Relaxed structures from a DFT study of K on Ta's site in Ta2O5 (C2/c)

They can include metastable forms and reference structures, such as a clean host or a free molecule. Learned potentials proposed many of the starting structures, and made any amorphous part.

A periodic cell (KO50Ta19, charge -4), relaxed in r2SCAN:
70
Lattice="6.4114 -7.3006 0.0282 -7.7548 -2.4335 5.341 -5.068 -7.3006 -5.3974" pbc="T T T"
Ta -0.75 -13.449 -4.128
O -5.771 -7.202 -4.087
Ta -3.636 -11 -3.95
K -3.702 -6.129 -4.028
O -1.734 -10.116 -3.414
O -1.863 -14.942 -3.312
O -4.256 -9.423 -2.869
O 1.946 -11.567 -2.824
O -7.158 -9.971 -2.568
O -0.712 -12.47 -2.5
O -0.788 -7.583 -2.544
O -3.246 -11.753 -2.076
O 3.159 -9.317 -1.959
O -3.249 -6.981 -1.736
Ta -1.433 -10.992 -1.473
Ta -7.86 -8.487 -1.451
O -6.087 -12.478 -1.449
Ta -1.517 -6.06 -1.438
Ta -4.395 -13.441 -1.262
O 0.28 -10.147 -1.253
Ta -4.291 -8.503 -1.27
O -6.078 -7.793 -1.318
Ta 2.091 -6.044 -1.261
O 0.325 -5.399 -1.281
Ta 2.077 -10.872 -1.242
O -8.791 -11.903 -0.82
O -5.245 -14.868 -0.73
O -2.499 -14.274 -0.652
O -2.449 -9.397 -0.683
O 3.925 -6.93 -0.701
O -2.481 -4.503 -0.672
O 1.475 -7.627 -0.189
O -4.958 -5.128 -0.156
O 1.448 -2.761 -0.167
O -4.931 -10.021 -0.142
O -7.818 -14.344 0.142
O -1.443 -11.882 0.137
O -7.795 -9.464 0.106
O -1.447 -2.208 0.094
O -1.383 -7.026 0.19
O -10.17 -10.33 0.497
O -3.98 -12.561 0.662
O -3.966 -7.676 0.72
O 2.396 -5.221 0.652
O -3.932 -2.733 0.771
Ta -8.533 -10.974 1.225
Ta -2.088 -8.546 1.199
Ta -8.534 -6.093 1.245
O -6.711 -11.681 1.259
O -6.736 -6.784 1.309
O -0.354 -4.33 1.326
Ta -2.159 -3.651 1.268
Ta -4.967 -10.983 1.435
O -0.328 -9.253 1.417
Ta -4.958 -6.097 1.411
Ta 1.424 -8.445 1.466
O -3.12 -10.075 1.994
O -3.093 -5.237 1.968
O -9.332 -7.551 2.133
O 0.814 -6.856 2.374
O -5.667 -9.461 2.497
O -5.587 -4.617 2.513
O -2.146 -7.589 2.786
O -8.499 -5.043 2.77
O -4.622 -6.969 3.353
O -4.625 -2.072 3.368
Ta -2.759 -10.889 3.962
O -0.967 -10.238 4.044
Ta -2.681 -6.104 3.951
Ta -5.608 -3.653 4.132

A periodic cell (KO50Ta19, charge -2), relaxed in r2SCAN:
70
Lattice="6.4114 -7.3006 0.0282 -7.7548 -2.4335 5.341 -5.068 -7.3006 -5.3974" pbc="T T T"
O -5.641 -7.359 -4.535
Ta -0.715 -13.44 -4.144
Ta -3.591 -10.873 -4.063
O -1.767 -10.066 -3.414
O -1.809 -14.892 -3.305
O -5.46 -6.564 -3.278
O 2.09 -11.614 -2.876
O -4.264 -9.389 -2.922
O -7.131 -9.965 -2.578
O -0.833 -12.347 -2.538
O -0.746 -7.589 -2.544
O -3.291 -11.666 -2.1
O 3.202 -9.308 -2
O -3.23 -6.96 -1.808
Ta -1.29 -10.864 -1.475
Ta -7.813 -8.499 -1.474
Ta -1.516 -6.075 -1.525
Ta -4.1 -13.116 -1.344
O -5.976 -12.799 -1.276
Ta 2.196 -10.917 -1.3
O 0.406 -10.111 -1.26
Ta -4.254 -8.471 -1.312
Ta 2.089 -6.024 -1.254
O 0.337 -5.372 -1.301
O -6.077 -7.828 -1.199
O -8.773 -11.89 -0.797
O -2.58 -14.288 -0.655
O -2.432 -9.359 -0.726
O 3.919 -6.934 -0.704
O -2.44 -4.495 -0.671
O 1.408 -2.77 -0.301
O -4.89 -10.036 -0.182
O -4.925 -5.126 -0.195
O 1.471 -7.516 -0.082
O -1.42 -2.229 0.026
O -7.729 -14.398 0.103
O -1.492 -11.88 0.065
O -7.834 -9.423 0.117
O -1.382 -6.993 0.159
K -5.075 -15.412 0.539
O -10.253 -10.282 0.494
O -3.997 -12.596 0.644
O -3.928 -7.661 0.7
O 2.487 -5.158 0.689
O -3.896 -2.713 0.762
O -6.734 -11.639 1.242
Ta -8.562 -10.914 1.184
Ta -2.067 -8.49 1.179
Ta -2.074 -3.651 1.226
O -0.301 -9.244 1.332
O -6.697 -6.762 1.304
Ta -8.483 -6.08 1.253
Ta -4.988 -10.946 1.423
Ta -4.92 -6.074 1.375
O -0.287 -4.331 1.388
Ta 1.457 -8.521 1.46
O -3.108 -10.052 1.969
O -3.022 -5.227 1.973
O -9.348 -7.554 2.063
O -5.667 -9.453 2.512
O -5.521 -4.587 2.471
O 0.775 -7.055 2.688
O -2.059 -7.61 2.819
O -8.453 -5.031 2.753
O -4.577 -6.958 3.352
O -4.598 -2.072 3.367
Ta -2.748 -10.853 3.903
O -0.931 -10.18 3.927
Ta -2.724 -6.116 3.92
Ta -5.595 -3.624 4.085

A periodic cell (KO50Ta19, atomic moments summing to 1.7 μB), relaxed in r2SCAN:
70
Lattice="6.4114 -7.3006 0.0282 -7.7548 -2.4335 5.341 -5.068 -7.3006 -5.3974" pbc="T T T"
Ta -1.074 -13.241 -4.197
O -5.61 -7.195 -4.174
Ta -3.682 -10.721 -4.009
O -1.781 -14.884 -3.351
O -1.76 -10.083 -3.415
O -5.088 -6.699 -3.143
O 2.07 -11.76 -2.877
O -4.296 -9.316 -2.894
O -0.77 -12.404 -2.592
O -7.149 -9.96 -2.584
O -0.745 -7.597 -2.544
O -3.246 -11.665 -2.147
O 3.192 -9.357 -2.031
O -3.217 -6.99 -1.768
Ta -1.302 -10.82 -1.457
Ta -7.831 -8.512 -1.485
Ta -1.495 -6.083 -1.523
Ta -4.084 -13.109 -1.387
Ta 2.067 -6.069 -1.352
O -5.965 -12.815 -1.27
Ta 2.206 -10.971 -1.324
O 0.419 -10.149 -1.292
O -6.074 -7.794 -1.264
O 0.34 -5.374 -1.333
Ta -4.269 -8.465 -1.193
O -8.787 -11.897 -0.789
O -2.581 -14.282 -0.683
O -2.407 -9.377 -0.711
O 3.94 -6.934 -0.685
O -2.418 -4.477 -0.678
O 1.387 -2.751 -0.306
O -4.888 -10.076 -0.205
O -4.909 -5.146 -0.188
O 1.487 -7.523 -0.114
O -1.463 -11.915 0.012
O -7.719 -14.444 0.105
O -7.826 -9.418 0.108
O -1.423 -2.146 0.077
O -1.394 -6.996 0.164
K -5.022 -15.34 0.36
O -10.256 -10.276 0.507
O -3.978 -12.611 0.62
O -3.935 -7.683 0.719
O 2.386 -5.128 0.67
O -3.91 -2.734 0.744
O -6.732 -11.673 1.232
Ta -8.554 -10.914 1.181
Ta -2.061 -8.48 1.216
Ta -8.477 -6.104 1.246
Ta -2.1 -3.641 1.214
O -0.302 -9.261 1.331
O -6.691 -6.775 1.303
Ta -4.982 -11.01 1.397
Ta 1.445 -8.537 1.429
Ta -4.929 -6.054 1.407
O -0.302 -4.305 1.403
O -3.117 -10.056 1.967
O -3.023 -5.229 1.996
O -9.359 -7.558 2.054
O -5.686 -9.483 2.444
O -5.543 -4.575 2.476
O 0.801 -7.042 2.646
O -8.431 -5.027 2.74
O -2.042 -7.612 2.844
O -4.574 -6.98 3.358
O -4.612 -2.055 3.362
Ta -2.757 -10.873 3.875
Ta -2.716 -6.102 3.923
O -0.964 -10.144 4.064
Ta -5.61 -3.613 4.096

A periodic cell (KO50Ta19, charge +2), relaxed in r2SCAN:
70
Lattice="6.4114 -7.3006 0.0282 -7.7548 -2.4335 5.341 -5.068 -7.3006 -5.3974" pbc="T T T"
Ta -0.971 -13.297 -4.189
Ta -3.589 -10.728 -4.052
O -5.316 -6.657 -3.685
O -1.772 -14.913 -3.377
O -1.751 -10.086 -3.436
O -4.313 -9.338 -2.958
O 1.997 -12.057 -2.901
O -0.824 -12.399 -2.586
O -7.157 -9.989 -2.591
O -0.789 -7.586 -2.563
O -4.887 -5.949 -2.615
O -3.239 -11.633 -2.134
O 3.149 -9.477 -2.072
O -3.284 -6.989 -1.828
Ta -1.328 -10.841 -1.46
Ta -7.835 -8.507 -1.517
Ta -1.466 -6.068 -1.536
Ta -4.091 -13.049 -1.359
O 0.456 -10.21 -1.385
O 0.343 -5.384 -1.353
O -5.973 -12.784 -1.306
O -6.072 -7.798 -1.323
Ta 2.091 -6.071 -1.314
Ta -4.328 -8.568 -1.238
Ta 2.22 -10.815 -0.977
O -8.793 -11.896 -0.825
O -2.429 -9.375 -0.758
O -2.585 -14.273 -0.716
O 3.982 -6.97 -0.668
O -2.427 -4.476 -0.673
O 1.399 -2.811 -0.364
O -4.92 -10.124 -0.23
O -4.913 -5.16 -0.214
O 1.48 -7.526 -0.105
O -1.497 -11.9 0.027
K -5.049 -15.421 0.088
O -7.722 -14.426 0.073
O -7.824 -9.414 0.088
O -1.474 -7.017 0.106
O -1.436 -2.172 0.1
O -10.265 -10.309 0.479
O -4.015 -12.637 0.62
O -3.972 -7.727 0.682
O 2.462 -5.159 0.671
O -3.964 -2.739 0.698
Ta -8.565 -10.894 1.147
O -6.746 -11.707 1.238
Ta -2.122 -8.518 1.205
Ta -8.505 -6.126 1.233
O -0.326 -9.246 1.286
O -6.718 -6.799 1.271
Ta -1.968 -3.708 1.255
Ta -5.023 -11.019 1.418
Ta -4.948 -6.114 1.392
O -0.224 -4.37 1.413
Ta 1.366 -8.434 1.501
O -3.129 -10.086 1.979
O -9.463 -7.553 2.04
O -3.018 -5.239 1.955
O -5.54 -4.597 2.419
O -5.678 -9.515 2.487
O 0.76 -7.014 2.655
O -8.448 -5.064 2.737
O -2.041 -7.617 2.81
O -4.577 -6.995 3.32
O -4.628 -2.065 3.332
Ta -2.708 -10.906 3.888
Ta -2.712 -6.104 3.893
O -0.953 -10.198 4.07
Ta -5.572 -3.678 4.058

A periodic cell (KO50Ta19, charge +4), relaxed in r2SCAN:
70
Lattice="6.4114 -7.3006 0.0282 -7.7548 -2.4335 5.341 -5.068 -7.3006 -5.3974" pbc="T T T"
Ta -1.058 -13.357 -4.35
Ta -3.596 -10.678 -3.962
O -1.894 -14.868 -3.323
O -1.704 -10.158 -3.348
O -4.303 -9.293 -2.908
O 1.657 -11.866 -2.807
O 0.766 -12.966 -2.629
O -7.215 -10.012 -2.584
O -0.662 -12.483 -2.54
O -0.771 -7.647 -2.461
O -3.158 -11.775 -2.128
O 3.161 -9.494 -2.043
O -3.327 -6.951 -1.811
Ta -7.92 -8.576 -1.488
Ta -1.569 -6.136 -1.523
Ta -1.32 -10.82 -1.386
O -6.171 -7.77 -1.389
O -5.997 -12.717 -1.297
Ta 1.977 -6.049 -1.311
O 0.283 -5.373 -1.326
Ta -4.14 -13.043 -1.213
O 0.419 -10.196 -1.205
Ta -4.409 -8.402 -1.229
Ta 2.218 -10.933 -1.112
O -2.703 -14.34 -0.657
O -8.761 -11.909 -0.716
O -2.411 -9.385 -0.687
O 3.992 -7.036 -0.6
O -2.446 -4.513 -0.62
O 1.412 -2.873 -0.319
O -4.9 -10.058 -0.213
O -4.913 -5.19 -0.158
O 1.482 -7.528 -0.086
O -1.497 -11.976 0.033
O -7.664 -14.503 0.126
O -1.429 -2.224 0.137
O -7.853 -9.413 0.151
O -1.448 -6.996 0.213
O -10.248 -10.412 0.553
O -4.018 -12.597 0.668
K -11.533 -8.346 0.712
O -3.949 -7.723 0.717
O 2.454 -5.158 0.675
O -3.958 -2.816 0.686
Ta -2.109 -8.559 1.075
Ta -8.504 -10.918 1.237
Ta -8.451 -6.198 1.247
O -6.716 -11.699 1.264
O -0.339 -9.262 1.301
O -6.677 -6.849 1.345
Ta -1.953 -3.753 1.267
Ta -5.001 -10.936 1.42
Ta 1.456 -8.63 1.401
Ta -4.918 -6.09 1.452
O -0.196 -4.365 1.491
O -2.966 -5.339 2.044
O -3.131 -10.039 2.051
O -9.441 -7.558 2.11
O -5.721 -9.494 2.502
O -5.495 -4.622 2.518
O 0.573 -7.071 2.632
O -8.41 -5.086 2.734
O -1.704 -7.686 2.964
O -4.668 -2.093 3.335
O -4.451 -7.077 3.37
O -0.4 -7.872 3.461
Ta -2.717 -11.013 3.881
Ta -2.76 -6.046 3.985
Ta -5.636 -3.675 4.15
O -7.403 -2.941 4.14

A periodic cell (KO50Ta19, charge +4, atomic moments summing to 1.7 μB), relaxed in r2SCAN:
70
Lattice="6.4114 -7.3006 0.0282 -7.7548 -2.4335 5.341 -5.068 -7.3006 -5.3974" pbc="T T T"
O -2.685 -8.39 -4.665
Ta -1.126 -13.259 -4.235
Ta -3.491 -10.428 -4.04
O -1.629 -10.208 -3.369
O -1.942 -14.893 -3.303
O 1.929 -11.881 -2.908
O -4.432 -9.247 -2.903
O -4.936 -5.728 -2.905
O -0.797 -12.553 -2.522
O -7.216 -9.99 -2.534
O -0.808 -7.64 -2.494
O -3.26 -11.624 -2.131
O 3.14 -9.469 -2
O -3.31 -6.995 -1.769
Ta -1.268 -11.004 -1.461
Ta -7.952 -8.537 -1.507
Ta -1.565 -6.137 -1.493
O -6.012 -12.705 -1.29
O 0.471 -10.276 -1.315
O -6.197 -7.741 -1.327
Ta 1.991 -6.029 -1.275
O 0.274 -5.41 -1.318
Ta -4.137 -12.94 -1.213
Ta -4.449 -8.431 -1.216
Ta 2.258 -10.818 -0.899
O -8.762 -11.895 -0.764
O -2.721 -14.275 -0.679
O -2.393 -9.457 -0.734
O 3.947 -7.01 -0.57
O -2.424 -4.503 -0.57
O 1.361 -2.997 -0.492
O -4.93 -10.058 -0.173
O -4.891 -5.204 -0.199
O 1.449 -7.511 -0.041
O -7.682 -14.513 0.132
O -1.512 -11.982 0.072
O -8.09 -9.391 0.158
O -1.444 -7.04 0.208
O -1.47 -2.192 0.177
K -11.192 -8.434 0.445
O -4.035 -12.575 0.692
O -3.949 -7.747 0.719
O 2.403 -5.094 0.685
O -3.988 -2.759 0.777
Ta -2.115 -8.655 0.98
Ta -8.488 -10.945 1.236
O -6.726 -11.699 1.288
O -0.347 -9.322 1.287
Ta -8.462 -6.164 1.306
Ta -1.865 -3.754 1.324
O -6.676 -6.819 1.374
Ta -4.894 -6.121 1.42
Ta -4.998 -10.925 1.472
Ta 1.373 -8.537 1.483
O -0.11 -4.245 1.455
O -2.954 -5.324 2.038
O -3.157 -10.046 2.066
O -9.456 -7.553 2.133
O -5.502 -4.604 2.429
O -5.739 -9.489 2.539
O 0.514 -7.018 2.663
O -8.457 -5.058 2.772
O -1.749 -7.677 2.898
O -4.463 -7.058 3.35
O -0.486 -7.867 3.428
O -4.73 -2.09 3.397
Ta -2.754 -10.941 3.952
Ta -2.756 -6.069 3.98
Ta -5.659 -3.785 4.08
O -7.396 -2.957 4.15

A periodic cell (KO50Ta19, charge -3, atomic moments summing to 0.9 μB), relaxed in r2SCAN:
70
Lattice="6.4114 -7.3006 0.0282 -7.7548 -2.4335 5.341 -5.068 -7.3006 -5.3974" pbc="T T T"
K -3.724 -6.036 -4.183
Ta -0.752 -13.451 -4.115
O -5.77 -7.203 -4.061
Ta -3.622 -10.953 -3.981
O -1.749 -10.119 -3.4
O -1.903 -14.912 -3.299
O -4.264 -9.444 -2.86
O 1.939 -11.575 -2.832
O -7.156 -9.949 -2.582
O -0.714 -12.447 -2.499
O -0.786 -7.589 -2.543
O -3.256 -11.793 -2.085
O 3.159 -9.321 -1.954
O -3.272 -6.97 -1.799
Ta -1.38 -10.952 -1.463
Ta -1.532 -6.076 -1.467
O -6.08 -12.485 -1.386
Ta -7.866 -8.47 -1.445
Ta -4.293 -8.489 -1.274
O -6.082 -7.795 -1.306
O 0.309 -5.392 -1.28
Ta -4.316 -13.251 -1.239
Ta 2.12 -10.902 -1.248
O 0.312 -10.147 -1.221
Ta 2.075 -6.018 -1.235
O -5.133 -14.923 -0.99
O -8.805 -11.915 -0.797
O -2.448 -9.394 -0.698
O 3.911 -6.932 -0.685
O -2.48 -4.505 -0.665
O -2.488 -14.25 -0.637
O -4.96 -5.137 -0.159
O 1.42 -2.773 -0.205
O -4.922 -10.023 -0.131
O 1.452 -7.584 -0.124
O -7.757 -14.377 0.129
O -1.484 -11.875 0.13
O -7.817 -9.458 0.108
O -1.448 -2.214 0.096
O -1.405 -7.029 0.17
O -10.206 -10.341 0.512
O -4.024 -12.6 0.676
O -3.966 -7.671 0.704
O 2.404 -5.205 0.667
O -3.937 -2.741 0.77
Ta -8.545 -10.963 1.214
Ta -2.094 -8.537 1.199
O -6.724 -11.675 1.272
O -6.719 -6.786 1.336
Ta -8.499 -6.096 1.266
Ta -2.114 -3.66 1.274
O -0.335 -9.248 1.425
Ta -4.939 -6.086 1.416
O -0.333 -4.35 1.36
Ta -4.992 -10.949 1.466
Ta 1.444 -8.518 1.46
O -3.129 -10.068 2.003
O -3.083 -5.228 1.98
O -9.346 -7.55 2.118
O -5.69 -9.461 2.528
O 0.752 -6.918 2.496
O -5.582 -4.601 2.506
O -2.152 -7.574 2.78
O -8.498 -5.032 2.775
O -4.622 -6.965 3.365
O -4.608 -2.087 3.372
Ta -2.766 -10.877 3.969
Ta -2.694 -6.104 3.955
O -0.973 -10.229 4.058
Ta -5.614 -3.641 4.124

A periodic cell (KO50Ta19, charge -1, atomic moments summing to 0.9 μB), relaxed in r2SCAN:
70
Lattice="6.4114 -7.3006 0.0282 -7.7548 -2.4335 5.341 -5.068 -7.3006 -5.3974" pbc="T T T"
O -5.604 -7.343 -4.389
Ta -0.845 -13.364 -4.146
Ta -3.614 -10.837 -4.04
O -1.762 -10.062 -3.407
O -1.784 -14.898 -3.34
O -5.451 -6.612 -3.259
O 2.036 -11.717 -2.853
O -4.262 -9.358 -2.924
O -0.873 -12.341 -2.557
O -7.138 -9.964 -2.584
O -0.743 -7.583 -2.546
O -3.297 -11.648 -2.099
O 3.197 -9.345 -2.028
O -3.222 -6.956 -1.814
Ta -1.301 -10.83 -1.455
Ta -7.82 -8.512 -1.479
Ta -1.501 -6.074 -1.523
Ta -4.091 -13.112 -1.362
O -5.972 -12.812 -1.273
Ta 2.194 -10.942 -1.31
O 0.409 -10.122 -1.27
Ta -4.248 -8.455 -1.289
O -6.073 -7.8 -1.268
Ta 2.088 -6.046 -1.28
O 0.348 -5.37 -1.306
O -8.772 -11.903 -0.785
O -2.575 -14.284 -0.668
O -2.429 -9.349 -0.726
O 3.928 -6.934 -0.695
O -2.429 -4.483 -0.677
O 1.411 -2.767 -0.294
O -4.897 -10.032 -0.198
O -4.921 -5.131 -0.182
O 1.477 -7.525 -0.091
O -1.43 -2.175 0.049
O -7.687 -14.453 0.102
O -1.481 -11.882 0.051
O -7.819 -9.418 0.113
O -1.387 -6.991 0.159
K -5.001 -15.386 0.501
O -10.237 -10.287 0.493
O -3.988 -12.598 0.631
O -3.932 -7.66 0.702
O 2.492 -5.158 0.701
O -3.904 -2.727 0.759
O -6.727 -11.651 1.24
Ta -8.55 -10.921 1.188
Ta -2.073 -8.474 1.189
Ta -8.471 -6.084 1.246
Ta -2.089 -3.648 1.217
O -0.312 -9.25 1.332
O -6.693 -6.771 1.299
Ta -4.984 -10.954 1.396
Ta 1.444 -8.537 1.448
Ta -4.922 -6.065 1.393
O -0.291 -4.314 1.383
O -3.115 -10.054 1.959
O -3.019 -5.227 1.988
O -9.349 -7.547 2.063
O -5.668 -9.465 2.496
O -5.531 -4.586 2.483
O 0.798 -7.051 2.666
O -8.43 -5.029 2.748
O -2.055 -7.61 2.825
O -4.569 -6.968 3.363
O -4.604 -2.066 3.37
Ta -2.769 -10.869 3.868
Ta -2.721 -6.116 3.924
O -0.956 -10.166 4.008
Ta -5.611 -3.621 4.092

A periodic cell (KO50Ta19, charge +1, atomic moments summing to 0.9 μB), relaxed in r2SCAN:
70
Lattice="6.4114 -7.3006 0.0282 -7.7548 -2.4335 5.341 -5.068 -7.3006 -5.3974" pbc="T T T"
Ta -0.985 -13.33 -4.207
Ta -3.59 -10.746 -4.061
O -5.423 -6.61 -3.728
O -1.784 -14.936 -3.39
O -1.754 -10.083 -3.443
O -4.301 -9.335 -2.976
O 1.984 -11.984 -2.909
O -0.932 -12.406 -2.604
O -7.157 -9.995 -2.607
O -0.731 -7.607 -2.565
O -5.086 -5.827 -2.624
O -3.278 -11.62 -2.12
O 3.158 -9.473 -2.07
O -3.215 -7.027 -1.822
Ta -1.34 -10.85 -1.455
Ta -7.812 -8.509 -1.524
Ta -1.515 -6.127 -1.547
Ta -4.089 -13.066 -1.362
O 0.443 -10.22 -1.379
O 0.335 -5.392 -1.365
O -5.969 -12.806 -1.304
Ta -4.282 -8.502 -1.288
O -6.064 -7.797 -1.341
Ta 2.059 -6.057 -1.316
Ta 2.223 -10.82 -1.02
O -8.785 -11.891 -0.834
O -2.578 -14.285 -0.714
O -2.423 -9.385 -0.741
O 3.992 -6.971 -0.664
O -2.434 -4.492 -0.685
O 1.398 -2.802 -0.363
O -4.9 -10.084 -0.232
O -4.911 -5.153 -0.218
O 1.485 -7.541 -0.112
O -1.488 -11.91 0.023
O -7.774 -14.395 0.077
O -7.813 -9.419 0.077
O -1.406 -7.01 0.148
O -1.433 -2.174 0.084
K -5.025 -15.43 0.174
O -10.235 -10.318 0.474
O -4.001 -12.632 0.615
O 2.431 -5.159 0.646
O -3.95 -7.704 0.681
O -3.958 -2.748 0.675
Ta -8.529 -10.913 1.149
O -6.72 -11.697 1.221
Ta -2.104 -8.488 1.19
Ta -8.499 -6.137 1.238
Ta -1.977 -3.71 1.228
O -0.324 -9.263 1.294
O -6.709 -6.8 1.268
Ta -4.993 -10.977 1.387
Ta -4.942 -6.101 1.385
O -0.231 -4.362 1.398
Ta 1.373 -8.459 1.487
O -3.018 -5.24 1.946
O -3.122 -10.087 1.978
O -9.424 -7.567 2.044
O -5.533 -4.591 2.423
O -5.667 -9.51 2.484
O 0.776 -7.022 2.643
O -8.434 -5.06 2.735
O -2.048 -7.635 2.825
O -4.583 -6.988 3.312
O -4.621 -2.068 3.326
Ta -2.703 -10.896 3.872
Ta -2.718 -6.116 3.889
O -0.946 -10.189 4.076
Ta -5.563 -3.665 4.062

A periodic cell (KO50Ta19, charge +3, atomic moments summing to 0.9 μB), relaxed in r2SCAN:
70
Lattice="6.4114 -7.3006 0.0282 -7.7548 -2.4335 5.341 -5.068 -7.3006 -5.3974" pbc="T T T"
Ta -0.966 -13.293 -4.165
Ta -3.608 -10.699 -3.966
O -1.876 -14.928 -3.356
O -1.743 -10.116 -3.356
O 1.077 -13.173 -2.892
O 1.717 -11.997 -2.859
O -4.331 -9.282 -2.932
O -7.234 -10.011 -2.576
O -1.005 -12.485 -2.473
O -0.736 -7.623 -2.481
O -3.332 -11.641 -2.04
O 3.151 -9.504 -2.03
O -3.253 -6.984 -1.791
Ta -7.913 -8.54 -1.482
Ta -1.512 -6.131 -1.501
Ta -1.319 -10.912 -1.418
O -6.159 -7.775 -1.367
O -6.02 -12.708 -1.291
O 0.435 -10.25 -1.293
Ta -4.382 -8.402 -1.254
O 0.34 -5.391 -1.282
Ta -4.168 -13.027 -1.207
Ta 2.049 -6.067 -1.23
Ta 2.216 -10.975 -1.137
O -2.691 -14.311 -0.668
O -8.769 -11.9 -0.73
O -2.418 -9.395 -0.709
O 3.981 -7.011 -0.559
O -2.434 -4.521 -0.62
O 1.415 -2.867 -0.315
O -4.913 -10.02 -0.177
O -4.92 -5.223 -0.178
O 1.475 -7.562 -0.076
O -7.683 -14.481 0.116
O -1.517 -11.919 0.106
O -7.877 -9.411 0.139
O -1.422 -7.019 0.21
O -1.454 -2.208 0.156
O -10.26 -10.405 0.537
K -11.39 -8.265 0.558
O -4.038 -12.597 0.679
O -3.933 -7.717 0.724
O 2.48 -5.163 0.731
O -3.982 -2.854 0.654
Ta -2.099 -8.605 1.033
Ta -8.522 -10.921 1.234
O -6.722 -11.682 1.269
O -0.326 -9.294 1.287
Ta -8.462 -6.145 1.291
Ta -1.977 -3.744 1.274
Ta -5.012 -10.912 1.44
Ta 1.473 -8.649 1.409
O -6.695 -6.828 1.35
Ta -4.923 -6.112 1.446
O -0.224 -4.366 1.459
O -2.987 -5.327 2.032
O -3.129 -10.037 2.063
O -9.424 -7.547 2.129
O -5.695 -9.486 2.549
O -5.501 -4.634 2.512
O 0.568 -7.056 2.61
O -8.433 -5.063 2.778
O -1.699 -7.651 2.914
O -4.681 -2.088 3.347
O -0.41 -7.834 3.426
O -4.45 -7.07 3.37
Ta -2.766 -10.948 3.936
Ta -2.778 -6.051 3.976
Ta -5.651 -3.676 4.136
O -1.002 -10.235 4.18
